Relaxed structures from a DFT study of these cases:
- MoCl5 adsorbed on a full inhibitor layer of 1,3-dimethylimidazol-2-ylidene (bound by IMe → C5H7N2* + ½ H2; 2.6 per nm²) on bare Mo(110)
- MoCl5 adsorbed on a full inhibitor layer of 1,3-dimethylimidazol-2-ylidene (bound by IMe → C5H7N2* + ½ H2; 2.6 per nm²), less one molecule per cell, on bare Mo(110)
- the reaction MoCl5 → MoCl4* + Cl* at a full inhibitor layer of 1,3-dimethylimidazol-2-ylidene (bound by IMe → C5H7N2* + ½ H2; 2.6 per nm²), less one molecule per cell, on bare Mo(110)

They can include metastable forms and reference structures, such as a clean host or a free molecule. Learned potentials proposed many of the starting structures, and made any amorphous part.

A slab (C20Cl5H28Mo89N8, net moment 2.9 μB), relaxed in r2SCAN+rVV10 with the first 44 atoms held:
150
Lattice="12.9631 0 0 -6.1003 11.8623 0 0 0 27.5" pbc="T T F"
Mo 6.482 0 6
Mo 9.15 0.539 6
Mo 11.819 1.078 6
Mo 1.525 1.618 6
Mo 4.194 2.157 6
Mo 6.863 2.696 6
Mo 9.532 3.235 6
Mo -0.762 3.774 6
Mo 1.906 4.314 6
Mo 4.575 4.853 6
Mo 7.244 5.392 6
Mo -3.05 5.931 6
Mo -0.381 6.47 6
Mo 2.288 7.01 6
Mo 4.957 7.549 6
Mo 7.625 8.088 6
Mo -2.669 8.627 6
Mo 0 9.166 6
Mo 2.669 9.706 6
Mo 5.338 10.245 6
Mo -4.957 10.784 6
Mo -2.288 11.323 6
Mo 0 0 8.223
Mo 2.669 0.539 8.223
Mo 5.338 1.078 8.223
Mo 8.007 1.618 8.223
Mo 10.676 2.157 8.223
Mo 0.381 2.696 8.223
Mo 3.05 3.235 8.223
Mo 5.719 3.774 8.223
Mo 8.388 4.314 8.223
Mo -1.906 4.853 8.223
Mo 0.763 5.392 8.223
Mo 3.431 5.931 8.223
Mo 6.1 6.47 8.223
Mo 8.769 7.01 8.223
Mo -1.525 7.549 8.223
Mo 1.144 8.088 8.223
Mo 3.813 8.627 8.223
Mo 6.482 9.166 8.223
Mo -3.813 9.706 8.223
Mo -1.144 10.245 8.223
Mo 1.525 10.784 8.223
Mo 4.194 11.323 8.223
Mo 1.517 1.622 10.414
Mo 9.902 5.947 10.434
Mo 7.646 8.082 10.438
Mo -2.655 8.64 10.437
Mo 0.02 9.153 10.443
Mo 2.691 9.731 10.427
Mo 5.326 10.246 10.413
Mo -4.978 10.798 10.441
Mo -2.296 11.307 10.45
Mo 0.367 11.858 10.449
Mo 9.142 0.542 10.475
Mo 11.804 1.074 10.471
Mo 4.175 2.158 10.489
Mo 6.854 2.707 10.455
Mo 9.517 3.22 10.473
Mo -0.747 3.768 10.452
Mo 1.932 4.311 10.467
Mo 4.572 4.876 10.506
Mo 7.243 5.376 10.467
Mo -0.376 6.452 10.471
Mo 2.301 7.02 10.47
Mo 4.973 7.551 10.462
Mo 12.935 0.026 12.53
Mo 5.333 1.036 12.618
Mo -1.976 4.817 12.58
Mo 8.832 6.97 12.575
Mo -1.381 7.523 12.647
Mo 1.196 8.133 12.563
Mo 3.838 8.677 12.632
Mo 1.514 10.801 12.57
Mo 2.606 0.491 12.654
Mo 7.925 1.592 12.673
Mo 10.672 2.145 12.659
Mo 0.325 2.819 12.651
Mo 3.018 3.128 12.655
Mo 5.7 3.753 12.652
Mo 8.358 4.358 12.651
Mo 0.832 5.443 12.693
Mo 6.146 6.564 12.658
Mo 6.543 9.207 12.67
Mo -3.817 9.639 12.667
Mo -1.152 10.197 12.675
Mo 4.215 11.404 12.692
Mo 3.431 5.941 12.801
C 4.386 0.021 14.29
C -1.035 6.104 14.264
C 4.459 7.12 14.275
C 7.667 0.249 14.51
C 9.529 5.425 14.468
C -1.441 3.795 14.6
Cl 3.992 4.305 14.607
H 1.435 10.973 14.561
N 3.055 0.321 14.732
C 2.543 1.65 14.681
Cl 7.236 3.308 14.674
C 0.041 4.017 14.652
N -2.011 5.143 14.674
N 0.217 5.499 14.731
H 9.419 6.506 14.724
N 5.836 6.886 14.743
C 6.429 8.222 14.71
N 4.108 8.459 14.716
C 5.355 9.184 14.723
C -2.868 9.898 14.695
C -3.82 11 14.732
C 10.124 0.394 14.752
N -1.527 10.503 14.753
H -0.22 0.694 14.907
H 6.816 0.625 15.081
H 1.566 1.677 15.147
H 3.246 2.267 15.226
H 8.979 4.859 15.22
N 8.851 0.549 15.267
H 11.042 3.085 15.272
H 7.307 8.336 15.333
H 5.36 10.085 15.314
H -4.715 10.986 15.334
H -2.983 9.044 15.354
H 0.6 3.54 15.459
H 2.244 8.213 15.589
N 10.908 0.712 15.848
C 3.202 8.658 15.846
C 12.341 0.631 15.927
C 0.736 6.002 16.003
C 6.196 6.173 16.003
H 7.291 6.159 15.997
H 0.686 7.089 15.973
H 3.067 9.731 15.994
C -0.849 10.25 16.034
H -0.685 9.174 16.111
H 0.099 10.775 16.071
H 1.766 5.677 16.153
H 6.557 11.565 16.409
H -0.236 1.47 16.508
C 8.847 0.984 16.568
Mo 5.609 4.158 16.596
H 3.602 8.189 16.75
H 0.111 5.641 16.827
H 5.89 6.829 16.831
C 10.148 1.089 16.934
H -1.472 10.608 16.856
Cl 5.185 1.726 16.952
H 7.93 1.211 17.094
H 10.594 1.402 17.862
Cl 3.862 5.011 17.914
Cl 7.433 4.195 18.075

A slab (C20Cl5H28Mo89N8, net moment 2.9 μB), relaxed in r2SCAN+rVV10 with the first 44 atoms held:
150
Lattice="12.9631 0 0 -6.1003 11.8623 0 0 0 27.5" pbc="T T F"
Mo 6.482 0 6
Mo 9.15 0.539 6
Mo 11.819 1.078 6
Mo 1.525 1.618 6
Mo 4.194 2.157 6
Mo 6.863 2.696 6
Mo 9.532 3.235 6
Mo -0.762 3.774 6
Mo 1.906 4.314 6
Mo 4.575 4.853 6
Mo 7.244 5.392 6
Mo -3.05 5.931 6
Mo -0.381 6.47 6
Mo 2.288 7.01 6
Mo 4.957 7.549 6
Mo 7.625 8.088 6
Mo -2.669 8.627 6
Mo 0 9.166 6
Mo 2.669 9.706 6
Mo 5.338 10.245 6
Mo -4.957 10.784 6
Mo -2.288 11.323 6
Mo 0 0 8.223
Mo 2.669 0.539 8.223
Mo 5.338 1.078 8.223
Mo 8.007 1.618 8.223
Mo 10.676 2.157 8.223
Mo 0.381 2.696 8.223
Mo 3.05 3.235 8.223
Mo 5.719 3.774 8.223
Mo 8.388 4.314 8.223
Mo -1.906 4.853 8.223
Mo 0.763 5.392 8.223
Mo 3.431 5.931 8.223
Mo 6.1 6.47 8.223
Mo 8.769 7.01 8.223
Mo -1.525 7.549 8.223
Mo 1.144 8.088 8.223
Mo 3.813 8.627 8.223
Mo 6.482 9.166 8.223
Mo -3.813 9.706 8.223
Mo -1.144 10.245 8.223
Mo 1.525 10.784 8.223
Mo 4.194 11.323 8.223
Mo 1.529 1.638 10.441
Mo 6.839 2.703 10.429
Mo 9.52 3.223 10.448
Mo 7.256 5.379 10.427
Mo -3.058 5.961 10.423
Mo -2.658 8.651 10.44
Mo 0.025 9.159 10.447
Mo 2.687 9.726 10.428
Mo 5.344 10.225 10.437
Mo 9.144 0.541 10.464
Mo 11.809 1.065 10.475
Mo 4.182 2.147 10.484
Mo -0.746 3.765 10.454
Mo 1.926 4.309 10.46
Mo 4.567 4.864 10.512
Mo -0.384 6.455 10.475
Mo 2.292 7.009 10.482
Mo 4.969 7.553 10.47
Mo 7.645 8.082 10.455
Mo -4.974 10.805 10.463
Mo -2.293 11.318 10.462
Mo 0.365 11.858 10.458
Mo 12.942 0.036 12.555
Mo 5.392 1.091 12.638
Mo 7.986 1.62 12.609
Mo 0.303 2.801 12.619
Mo 5.72 3.785 12.607
Mo 8.347 4.281 12.574
Mo -2.018 4.82 12.571
Mo 8.846 6.988 12.57
Mo -1.421 7.549 12.637
Mo 1.193 8.154 12.566
Mo 3.837 8.654 12.627
Mo 1.537 10.817 12.597
Mo 2.622 0.529 12.677
Mo 10.668 2.147 12.682
Mo 3.037 3.223 12.728
Mo 0.758 5.437 12.705
Mo 6.148 6.52 12.657
Mo 6.553 9.186 12.722
Mo -3.831 9.66 12.687
Mo -1.132 10.203 12.67
Mo 4.224 11.364 12.673
Mo 3.358 5.915 12.772
C -1.162 6.133 14.245
C 4.475 7.007 14.22
C -1.625 11.86 14.275
C 9.455 5.303 14.407
C 7.771 0.403 14.509
C -1.458 3.803 14.584
C 0.002 4.119 14.621
C 6.217 5.208 14.567
H 1.516 11.135 14.592
N 3.16 0.317 14.735
C 10.24 0.435 14.7
C 2.75 1.669 14.703
N -2.091 5.123 14.669
N 0.106 5.598 14.733
N 5.732 6.551 14.747
N 4.367 8.373 14.71
C -2.798 9.902 14.698
N -1.447 10.489 14.747
H -0.049 0.739 14.834
H 9.202 6.31 14.798
C 6.594 7.678 14.798
C 5.756 8.862 14.797
C -3.739 11.014 14.761
H 5.482 4.491 14.941
H 3.631 2.236 15.014
Cl 3.083 4.509 14.973
H 8.922 4.539 14.992
H 6.944 0.82 15.089
N 8.987 0.679 15.234
H 7.121 5.104 15.153
H 1.848 1.845 15.282
H 11.091 3.088 15.295
H -2.915 9.043 15.349
H 0.607 3.632 15.382
H 7.509 7.587 15.367
H -4.603 11.01 15.402
H 5.897 9.638 15.539
H 2.556 8.166 15.719
C 12.493 0.545 15.833
N 11.066 0.713 15.777
H 0.527 7.276 15.862
C 3.547 8.573 15.911
C 0.515 6.195 16.014
C -0.767 10.279 16.035
H 0.212 10.746 16.017
H 3.465 9.647 16.096
H -0.659 9.205 16.185
H 6.642 11.4 16.166
H 1.494 5.841 16.316
C 9.039 1.098 16.537
H -0.038 1.268 16.53
Cl 5.785 2.568 16.477
H -0.214 5.936 16.786
H 3.995 8.067 16.772
H -1.36 10.725 16.838
C 10.355 1.126 16.875
H 8.148 1.356 17.087
Mo 3.515 3.007 17.225
Cl 1.146 3.219 17.681
H 10.846 1.409 17.792
Cl 3.507 0.968 18.33
Cl 4.098 4.916 18.377

A slab (C20Cl5H28Mo89N8, net moment 2.8 μB), relaxed in r2SCAN+rVV10 with the first 44 atoms held:
150
Lattice="12.9631 0 0 -6.1003 11.8623 0 0 0 27.5" pbc="T T F"
Mo 6.482 0 6
Mo 9.15 0.539 6
Mo 11.819 1.078 6
Mo 1.525 1.618 6
Mo 4.194 2.157 6
Mo 6.863 2.696 6
Mo 9.532 3.235 6
Mo -0.762 3.774 6
Mo 1.906 4.314 6
Mo 4.575 4.853 6
Mo 7.244 5.392 6
Mo -3.05 5.931 6
Mo -0.381 6.47 6
Mo 2.288 7.01 6
Mo 4.957 7.549 6
Mo 7.625 8.088 6
Mo -2.669 8.627 6
Mo 0 9.166 6
Mo 2.669 9.706 6
Mo 5.338 10.245 6
Mo -4.957 10.784 6
Mo -2.288 11.323 6
Mo 0 0 8.223
Mo 2.669 0.539 8.223
Mo 5.338 1.078 8.223
Mo 8.007 1.618 8.223
Mo 10.676 2.157 8.223
Mo 0.381 2.696 8.223
Mo 3.05 3.235 8.223
Mo 5.719 3.774 8.223
Mo 8.388 4.314 8.223
Mo -1.906 4.853 8.223
Mo 0.763 5.392 8.223
Mo 3.431 5.931 8.223
Mo 6.1 6.47 8.223
Mo 8.769 7.01 8.223
Mo -1.525 7.549 8.223
Mo 1.144 8.088 8.223
Mo 3.813 8.627 8.223
Mo 6.482 9.166 8.223
Mo -3.813 9.706 8.223
Mo -1.144 10.245 8.223
Mo 1.525 10.784 8.223
Mo 4.194 11.323 8.223
Mo 1.528 1.634 10.431
Mo 7.249 5.379 10.447
Mo 9.899 5.944 10.438
Mo 7.641 8.083 10.442
Mo -2.66 8.638 10.436
Mo 0.022 9.151 10.441
Mo 2.691 9.73 10.43
Mo 5.326 10.249 10.409
Mo -4.977 10.8 10.445
Mo 0.364 11.851 10.447
Mo 9.143 0.548 10.478
Mo 11.811 1.073 10.474
Mo 4.173 2.143 10.475
Mo 6.844 2.706 10.452
Mo 9.525 3.224 10.46
Mo -0.743 3.768 10.455
Mo 1.935 4.312 10.477
Mo 4.562 4.875 10.488
Mo -0.376 6.452 10.472
Mo 2.301 7.018 10.484
Mo 4.971 7.55 10.461
Mo -2.297 11.306 10.454
Mo 12.941 0.024 12.538
Mo 5.343 1.033 12.623
Mo 7.957 1.595 12.63
Mo 0.325 2.827 12.648
Mo 5.712 3.719 12.577
Mo -1.983 4.811 12.577
Mo 6.118 6.522 12.639
Mo 8.815 6.959 12.581
Mo -1.4 7.532 12.638
Mo 1.192 8.136 12.568
Mo 3.844 8.681 12.631
Mo 1.512 10.8 12.576
Mo 2.607 0.505 12.661
Mo 10.676 2.153 12.673
Mo 3.053 3.189 12.713
Mo 8.35 4.342 12.655
Mo 0.806 5.443 12.704
Mo 6.548 9.199 12.674
Mo -3.82 9.634 12.668
Mo -1.147 10.194 12.665
Mo 4.223 11.405 12.696
Mo 3.451 5.906 12.82
C 4.491 7.127 14.236
C -1.077 6.118 14.25
C -1.707 11.849 14.283
C 7.668 0.305 14.497
C 9.489 5.416 14.469
C -1.463 3.813 14.614
H 1.457 11.03 14.57
N 3.073 0.312 14.727
C 10.127 0.456 14.732
C 2.629 1.658 14.681
Cl 7.036 3.41 14.687
C 0.017 4.055 14.654
N -2.045 5.153 14.668
H 9.362 6.492 14.736
N 5.863 6.952 14.723
C 6.401 8.315 14.73
N 4.068 8.435 14.706
C 5.275 9.218 14.724
C -2.9 9.888 14.702
N -1.545 10.467 14.745
C -3.827 11.012 14.736
N 0.176 5.538 14.75
H -0.198 0.769 14.906
Cl 3.419 4.485 14.894
H 6.814 0.68 15.065
N 8.853 0.636 15.242
H 1.689 1.767 15.212
H 3.419 2.225 15.153
H 8.948 4.838 15.221
H 11.029 3.11 15.298
H 5.225 10.13 15.297
H -4.725 11.02 15.334
H 0.599 3.573 15.44
H 7.245 8.457 15.394
H -3.031 9.044 15.369
H 2.227 8.036 15.56
N 10.913 0.775 15.828
C 3.138 8.565 15.825
C 12.345 0.666 15.916
C 6.166 6.233 15.986
H 7.258 6.167 16.018
H 0.517 7.126 16.042
H 2.911 9.624 15.964
C -0.86 10.228 16.024
H 0.109 10.715 16.028
C 0.578 6.04 16.07
H -0.735 9.149 16.134
H 1.589 5.721 16.314
H 6.536 11.572 16.359
C 8.852 1.089 16.536
H -0.226 1.47 16.54
Mo 5.444 4.264 16.562
H 3.566 8.135 16.736
H -0.121 5.668 16.826
H 5.865 6.898 16.809
H -1.458 10.634 16.844
C 10.155 1.176 16.905
Cl 5.066 1.828 16.949
H 7.94 1.338 17.059
H 10.601 1.494 17.832
Cl 7.34 4.199 17.975
Cl 3.895 5.167 18.073

A slab (C20H28Mo88N8), relaxed in r2SCAN+rVV10 with the first 44 atoms held:
144
Lattice="12.9631 0 0 -6.1003 11.8623 0 0 0 25" pbc="T T F"
Mo 6.482 0 6
Mo 9.15 0.539 6
Mo 11.819 1.078 6
Mo 1.525 1.618 6
Mo 4.194 2.157 6
Mo 6.863 2.696 6
Mo 9.532 3.235 6
Mo -0.762 3.774 6
Mo 1.906 4.314 6
Mo 4.575 4.853 6
Mo 7.244 5.392 6
Mo -3.05 5.931 6
Mo -0.381 6.47 6
Mo 2.288 7.01 6
Mo 4.957 7.549 6
Mo 7.625 8.088 6
Mo -2.669 8.627 6
Mo 0 9.166 6
Mo 2.669 9.706 6
Mo 5.338 10.245 6
Mo -4.957 10.784 6
Mo -2.288 11.323 6
Mo 0 0 8.223
Mo 2.669 0.539 8.223
Mo 5.338 1.078 8.223
Mo 8.007 1.618 8.223
Mo 10.676 2.157 8.223
Mo 0.381 2.696 8.223
Mo 3.05 3.235 8.223
Mo 5.719 3.774 8.223
Mo 8.388 4.314 8.223
Mo -1.906 4.853 8.223
Mo 0.763 5.392 8.223
Mo 3.431 5.931 8.223
Mo 6.1 6.47 8.223
Mo 8.769 7.01 8.223
Mo -1.525 7.549 8.223
Mo 1.144 8.088 8.223
Mo 3.813 8.627 8.223
Mo 6.482 9.166 8.223
Mo -3.813 9.706 8.223
Mo -1.144 10.245 8.223
Mo 1.525 10.784 8.223
Mo 4.194 11.323 8.223
Mo 1.518 1.62 10.428
Mo 6.851 2.701 10.425
Mo 1.917 4.304 10.434
Mo 7.26 5.381 10.439
Mo -3.052 5.967 10.434
Mo 2.69 9.729 10.436
Mo 5.343 10.22 10.444
Mo 9.142 0.538 10.466
Mo 11.807 1.061 10.482
Mo 4.18 2.154 10.467
Mo 9.527 3.227 10.455
Mo -0.745 3.766 10.455
Mo 4.582 4.871 10.466
Mo -0.386 6.46 10.484
Mo 2.294 7.012 10.473
Mo 4.977 7.557 10.472
Mo 7.642 8.078 10.468
Mo -2.663 8.655 10.464
Mo 0.016 9.157 10.46
Mo -4.977 10.797 10.477
Mo -2.291 11.311 10.47
Mo 0.361 11.857 10.457
Mo 12.919 0.017 12.571
Mo 5.373 1.132 12.617
Mo 7.987 1.63 12.616
Mo 0.312 2.806 12.633
Mo 3.081 3.245 12.609
Mo 5.692 3.791 12.621
Mo 8.366 4.276 12.567
Mo -1.992 4.833 12.582
Mo 8.85 6.99 12.595
Mo 1.188 8.156 12.574
Mo 3.829 8.654 12.639
Mo 1.507 10.824 12.594
Mo 2.609 0.551 12.67
Mo 10.666 2.149 12.669
Mo 0.808 5.423 12.721
Mo 3.346 5.89 12.666
Mo 6.124 6.485 12.667
Mo -1.407 7.546 12.681
Mo 6.529 9.161 12.748
Mo -3.844 9.663 12.713
Mo -1.157 10.229 12.695
Mo 4.216 11.367 12.705
C 4.42 0.174 14.296
C -1.121 6.093 14.299
C 4.37 6.856 14.281
C 9.482 5.298 14.41
C 7.693 0.386 14.51
C 2.609 1.888 14.557
C -1.455 3.741 14.565
C 0.019 4.015 14.633
C 6.116 5.07 14.579
H 1.391 11.123 14.58
C 10.149 0.365 14.743
N -2.066 5.084 14.701
N 0.149 5.505 14.734
N 4.295 8.254 14.72
C -2.935 10.095 14.719
C -3.828 11.259 14.735
N 3.118 0.554 14.765
H 9.24 6.301 14.817
N 5.654 6.43 14.769
C 6.531 7.552 14.788
C 5.692 8.747 14.792
N -1.559 10.648 14.761
H -0.167 0.85 14.903
H 3.377 2.619 14.874
H 5.305 4.393 14.904
H 8.923 4.524 14.96
H 6.86 0.822 15.066
H 1.695 2.001 15.131
H 7.004 4.929 15.189
N 8.893 0.617 15.267
H 11.068 3.021 15.256
H 0.58 3.549 15.446
H 7.442 7.465 15.366
H -3.081 9.292 15.437
H -4.705 11.281 15.355
H 5.825 9.496 15.566
H 2.467 8.184 15.706
N 10.963 0.641 15.834
C 12.384 0.484 15.86
H 0.7 7.114 15.903
C 3.475 8.546 15.892
H 1.762 5.693 16.047
C 0.727 6.026 15.964
H 3.44 9.63 16.025
C -0.891 10.398 16.039
H 0.092 10.858 16.047
H 6.549 11.299 16.001
H -0.784 9.318 16.156
C 8.936 1.04 16.569
H -0.159 1.077 16.673
H 0.141 5.696 16.831
H 3.891 8.067 16.788
C 10.244 1.064 16.927
H -1.494 10.805 16.861
H 8.045 1.296 17.116
H 10.721 1.348 17.849

A slab (C20H28Mo88N8), relaxed in r2SCAN+rVV10 with the first 44 atoms held:
144
Lattice="12.9631 0 0 -6.1003 11.8623 0 0 0 25" pbc="T T F"
Mo 6.482 0 6
Mo 9.15 0.539 6
Mo 11.819 1.078 6
Mo 1.525 1.618 6
Mo 4.194 2.157 6
Mo 6.863 2.696 6
Mo 9.532 3.235 6
Mo -0.762 3.774 6
Mo 1.906 4.314 6
Mo 4.575 4.853 6
Mo 7.244 5.392 6
Mo -3.05 5.931 6
Mo -0.381 6.47 6
Mo 2.288 7.01 6
Mo 4.957 7.549 6
Mo 7.625 8.088 6
Mo -2.669 8.627 6
Mo 0 9.166 6
Mo 2.669 9.706 6
Mo 5.338 10.245 6
Mo -4.957 10.784 6
Mo -2.288 11.323 6
Mo 0 0 8.223
Mo 2.669 0.539 8.223
Mo 5.338 1.078 8.223
Mo 8.007 1.618 8.223
Mo 10.676 2.157 8.223
Mo 0.381 2.696 8.223
Mo 3.05 3.235 8.223
Mo 5.719 3.774 8.223
Mo 8.388 4.314 8.223
Mo -1.906 4.853 8.223
Mo 0.763 5.392 8.223
Mo 3.431 5.931 8.223
Mo 6.1 6.47 8.223
Mo 8.769 7.01 8.223
Mo -1.525 7.549 8.223
Mo 1.144 8.088 8.223
Mo 3.813 8.627 8.223
Mo 6.482 9.166 8.223
Mo -3.813 9.706 8.223
Mo -1.144 10.245 8.223
Mo 1.525 10.784 8.223
Mo 4.194 11.323 8.223
Mo 1.518 1.619 10.43
Mo 6.85 2.703 10.421
Mo 1.917 4.304 10.434
Mo 7.261 5.381 10.439
Mo -3.05 5.968 10.434
Mo 2.687 9.726 10.431
Mo 5.344 10.219 10.443
Mo 9.139 0.54 10.459
Mo 11.808 1.061 10.48
Mo 4.179 2.154 10.465
Mo 9.527 3.227 10.454
Mo -0.745 3.766 10.453
Mo 4.582 4.872 10.466
Mo -0.386 6.46 10.483
Mo 2.294 7.012 10.472
Mo 4.977 7.557 10.471
Mo 7.644 8.079 10.471
Mo -2.663 8.656 10.466
Mo 0.015 9.156 10.461
Mo -4.975 10.8 10.483
Mo -2.292 11.312 10.472
Mo 0.362 11.856 10.456
Mo 12.925 0.023 12.577
Mo 5.382 1.132 12.609
Mo 7.988 1.632 12.613
Mo 0.307 2.807 12.633
Mo 3.086 3.242 12.61
Mo 5.693 3.793 12.618
Mo 8.368 4.277 12.566
Mo -1.991 4.835 12.577
Mo 8.85 6.994 12.598
Mo 1.187 8.154 12.572
Mo 3.829 8.651 12.638
Mo 1.508 10.825 12.594
Mo 2.611 0.554 12.683
Mo 10.669 2.148 12.663
Mo 0.81 5.425 12.716
Mo 3.349 5.892 12.666
Mo 6.127 6.483 12.668
Mo -1.408 7.538 12.686
Mo 6.53 9.164 12.747
Mo -3.835 9.667 12.722
Mo -1.154 10.226 12.697
Mo 4.204 11.358 12.679
C 4.458 0.173 14.297
C -1.114 6.077 14.3
C 4.379 6.853 14.282
C 9.49 5.278 14.413
C 7.705 0.411 14.517
C 2.654 1.885 14.569
C -1.442 3.719 14.56
C 0.031 4 14.634
C 6.124 5.066 14.577
H 1.379 11.154 14.581
C 10.151 0.303 14.714
N -2.058 5.062 14.699
N 0.157 5.49 14.733
N 4.308 8.252 14.719
C -2.886 10.094 14.721
N 3.16 0.55 14.772
H 9.248 6.276 14.828
N 5.662 6.424 14.77
C 6.542 7.544 14.786
C 5.707 8.742 14.8
N -1.513 10.648 14.764
C -3.783 11.254 14.761
H 3.431 2.612 14.869
H 5.315 4.386 14.898
H 8.933 4.498 14.956
H 6.488 11.352 15.001
H 6.887 0.862 15.082
H 1.752 2.008 15.159
H 7.013 4.924 15.186
N 8.92 0.603 15.264
H 11.085 2.999 15.257
H -0.043 1.197 15.377
H 7.455 7.454 15.361
H -3.027 9.279 15.426
H -4.633 11.271 15.417
H 0.589 3.539 15.452
H 5.84 9.472 15.595
C 12.409 0.296 15.728
H 2.474 8.188 15.695
N 10.996 0.492 15.793
H 0.716 7.103 15.893
C 3.483 8.544 15.889
H 1.775 5.679 16.039
C 0.74 6.015 15.959
H 3.453 9.628 16.026
C -0.844 10.397 16.041
H 0.136 10.862 16.053
H -0.73 9.317 16.154
C 9.009 0.976 16.579
H 12.788 0.003 16.709
H 0.157 5.688 16.829
H 3.891 8.061 16.786
C 10.326 0.922 16.912
H -1.45 10.796 16.864
H 8.143 1.246 17.158
H 10.834 1.149 17.834

A slab (C20Cl5H28Mo89N8, net moment 2.9 μB), relaxed in r2SCAN+rVV10 with the first 44 atoms held:
150
Lattice="12.9631 0 0 -6.1003 11.8623 0 0 0 27.5" pbc="T T F"
Mo 6.482 0 6
Mo 9.15 0.539 6
Mo 11.819 1.078 6
Mo 1.525 1.618 6
Mo 4.194 2.157 6
Mo 6.863 2.696 6
Mo 9.532 3.235 6
Mo -0.762 3.774 6
Mo 1.906 4.314 6
Mo 4.575 4.853 6
Mo 7.244 5.392 6
Mo -3.05 5.931 6
Mo -0.381 6.47 6
Mo 2.288 7.01 6
Mo 4.957 7.549 6
Mo 7.625 8.088 6
Mo -2.669 8.627 6
Mo 0 9.166 6
Mo 2.669 9.706 6
Mo 5.338 10.245 6
Mo -4.957 10.784 6
Mo -2.288 11.323 6
Mo 0 0 8.223
Mo 2.669 0.539 8.223
Mo 5.338 1.078 8.223
Mo 8.007 1.618 8.223
Mo 10.676 2.157 8.223
Mo 0.381 2.696 8.223
Mo 3.05 3.235 8.223
Mo 5.719 3.774 8.223
Mo 8.388 4.314 8.223
Mo -1.906 4.853 8.223
Mo 0.763 5.392 8.223
Mo 3.431 5.931 8.223
Mo 6.1 6.47 8.223
Mo 8.769 7.01 8.223
Mo -1.525 7.549 8.223
Mo 1.144 8.088 8.223
Mo 3.813 8.627 8.223
Mo 6.482 9.166 8.223
Mo -3.813 9.706 8.223
Mo -1.144 10.245 8.223
Mo 1.525 10.784 8.223
Mo 4.194 11.323 8.223
Mo 1.516 1.622 10.414
Mo 9.902 5.946 10.436
Mo 7.648 8.081 10.436
Mo -2.654 8.64 10.436
Mo 0.019 9.152 10.441
Mo 2.69 9.732 10.427
Mo 5.326 10.244 10.415
Mo -4.979 10.8 10.439
Mo 0.366 11.859 10.448
Mo 9.143 0.542 10.475
Mo 11.805 1.076 10.473
Mo 4.175 2.158 10.488
Mo 6.856 2.706 10.454
Mo 9.518 3.22 10.472
Mo -0.746 3.769 10.453
Mo 1.933 4.312 10.468
Mo 4.574 4.877 10.507
Mo 7.244 5.377 10.468
Mo -0.376 6.454 10.47
Mo 2.301 7.021 10.468
Mo 4.973 7.551 10.464
Mo -2.295 11.307 10.45
Mo 12.931 0.032 12.531
Mo 5.331 1.035 12.619
Mo 5.703 3.748 12.649
Mo -1.971 4.818 12.576
Mo 8.837 6.967 12.575
Mo -1.382 7.525 12.646
Mo 1.197 8.132 12.562
Mo 3.832 8.676 12.631
Mo 1.51 10.8 12.569
Mo 2.606 0.489 12.652
Mo 7.929 1.59 12.67
Mo 10.669 2.145 12.659
Mo 0.328 2.821 12.658
Mo 3.017 3.13 12.656
Mo 8.357 4.359 12.653
Mo 0.835 5.448 12.691
Mo 6.149 6.57 12.663
Mo 6.545 9.206 12.668
Mo -3.822 9.641 12.665
Mo -1.151 10.198 12.673
Mo 4.217 11.403 12.693
Mo 3.429 5.944 12.806
C 4.376 0.022 14.29
C -1.036 6.104 14.263
C 4.465 7.122 14.279
C 7.662 0.242 14.508
C 9.528 5.425 14.468
C -1.441 3.795 14.602
Cl 3.998 4.305 14.598
H 1.426 10.966 14.559
N 3.047 0.33 14.731
C 2.537 1.66 14.68
Cl 7.237 3.3 14.677
C 0.041 4.018 14.659
N -2.012 5.143 14.671
N 0.216 5.5 14.728
H 9.42 6.506 14.725
N 5.836 6.863 14.745
C 6.455 8.186 14.702
N 4.14 8.472 14.716
C 5.404 9.172 14.723
C -2.89 9.904 14.697
C -3.835 11.013 14.729
C 10.118 0.385 14.756
N -1.545 10.503 14.751
H -0.231 0.644 14.918
H 6.809 0.617 15.078
H 1.558 1.686 15.143
H 3.236 2.275 15.233
H 8.979 4.859 15.221
N 8.844 0.539 15.268
H 11.04 3.086 15.274
H 7.344 8.283 15.31
H 5.432 10.067 15.325
H -4.732 11.004 15.328
H -3.011 9.056 15.363
H 0.599 3.547 15.47
H 2.297 8.222 15.635
C 12.332 0.631 15.939
N 10.898 0.702 15.856
H 0.71 7.104 15.939
C 3.254 8.683 15.861
C 0.749 6.018 15.988
H 7.282 6.15 16.018
C 6.187 6.155 16.012
H 3.111 9.758 15.992
C -0.869 10.249 16.034
H 1.777 5.685 16.134
H -0.733 9.17 16.123
H 0.092 10.748 16.063
H -0.248 1.5 16.476
H 6.55 11.592 16.468
C 8.835 0.973 16.569
Mo 5.612 4.134 16.594
H 0.127 5.676 16.823
H 5.867 6.81 16.834
H 3.679 8.237 16.765
C 10.135 1.077 16.94
H -1.481 10.632 16.854
Cl 5.167 1.71 16.96
H 7.917 1.197 17.094
H 10.578 1.39 17.87
Cl 3.867 4.971 17.919
Cl 7.457 4.153 18.045
